Relaxed structures: I-42m Cu2HgSiTe4(001) on Cmcm InBr(010)

1 cell of Cu2HgSiTe4(001) on 2 of InBr(010), with [100] along [10-1]; the film is strained by +4.9% and +3.9% in the plane and −6.3% along its normal. The learned potential PET-MAD placed the film on the substrate, for up to three pairs of terminations. DFT then relaxed up to 6 Å on each side of the interface, with the rest of the substrate held and the rest of the film rigid, and the same atoms of each slab alone.

The interface (16 Br, 8 Cu, 4 Hg, 16 In, 4 Si and 16 Te atoms), relaxed in r2SCAN+rVV10:
64
Lattice="4.4992 4.5398 0 -4.4992 4.5398 0 0 0 60.48" pbc="T T F"
In 0.002 3.402 7.922
In 0.002 7.942 7.922
Br -2.25 5.682 8.511
Br 2.249 5.682 8.511
Br 0 3.412 10.913
Br 0 7.952 10.913
In -2.249 5.678 11.494
In 2.25 5.678 11.494
In -2.25 3.405 14.066
In 2.25 3.405 14.066
Br 0 1.135 14.659
Br 0 5.675 14.659
Br -2.25 3.405 17.051
Br 2.25 3.405 17.051
In 0 1.135 17.644
In 0 5.675 17.644
In 0 3.405 20.174
In 0 7.945 20.174
Br -2.25 5.675 20.767
Br 2.25 5.675 20.767
Br 0 3.405 23.159
Br 0 7.945 23.159
In -2.25 5.675 23.752
In 2.25 5.675 23.752
In -2.264 3.421 26.321
In 2.314 3.388 26.283
Br -0.116 1.301 26.936
Br 0.15 5.55 26.976
Br 2.441 3.206 29.204
Br -2.403 3.674 29.282
In -0.174 5.599 29.848
In -0.237 1.12 30.108
Cu 0.929 5.641 32.229
Te 1.415 3.293 32.839
Te 0.918 8.041 32.871
Hg -1.053 3.448 34.334
Si -1.094 7.973 34.441
Te 3.381 5.52 35.916
Te -1.113 5.89 35.928
Cu 1.135 1.16 37.182
Cu 1.132 5.699 37.183
Te -3.157 3.426 38.41
Te 0.94 3.433 38.413
Si -1.11 3.426 39.946
Hg 3.391 3.421 39.938
Te -1.111 1.354 41.455
Te -1.118 5.493 41.461
Cu 1.132 1.159 42.706
Cu 1.135 5.7 42.705
Te 1.342 3.426 43.933
Te 0.94 7.973 43.936
Hg -1.108 3.421 45.461
Si 3.389 3.426 45.469
Te 3.381 5.493 46.984
Te -1.111 5.894 46.978
Cu 1.135 1.16 48.228
Cu 1.132 5.699 48.229
Te -3.182 3.439 49.457
Te 0.958 3.421 49.458
Si -1.111 3.423 50.953
Hg 3.382 3.414 51.124
Te -1.265 1.432 52.542
Te -0.928 5.407 52.547
Cu -3.345 5.7 52.502

The strained slab of I-42m Cu2HgSiTe4(001) alone (8 Cu, 4 Hg, 4 Si and 16 Te atoms), relaxed in r2SCAN+rVV10:
32
Lattice="4.4992 4.5398 0 -4.4992 4.5398 0 0 0 33.6" pbc="T T F"
Te 1.388 3.289 6.935
Cu 1.13 5.701 6.93
Te 0.874 8.113 6.933
Hg -1.12 3.423 8.43
Si 3.382 3.428 8.526
Te 3.374 5.505 10.034
Te -1.115 5.888 10.03
Cu 1.13 1.159 11.286
Cu 1.127 5.698 11.287
Te -3.162 3.426 12.513
Te 0.935 3.433 12.517
Si -1.115 3.425 14.05
Hg 3.385 3.42 14.042
Te -1.116 1.354 15.559
Te -1.124 5.493 15.565
Cu 1.127 1.158 16.81
Cu 1.13 5.699 16.809
Te 1.337 3.426 18.037
Te 0.935 7.973 18.04
Hg -1.114 3.42 19.565
Si 3.384 3.425 19.573
Te 3.376 5.493 21.088
Te -1.116 5.893 21.082
Cu 1.13 1.159 22.332
Cu 1.127 5.698 22.333
Te -3.187 3.439 23.561
Te 0.953 3.421 23.561
Si -1.117 3.422 25.057
Hg 3.377 3.413 25.228
Cu 1.149 1.16 26.606
Te -1.27 1.431 26.645
Te -0.934 5.407 26.651
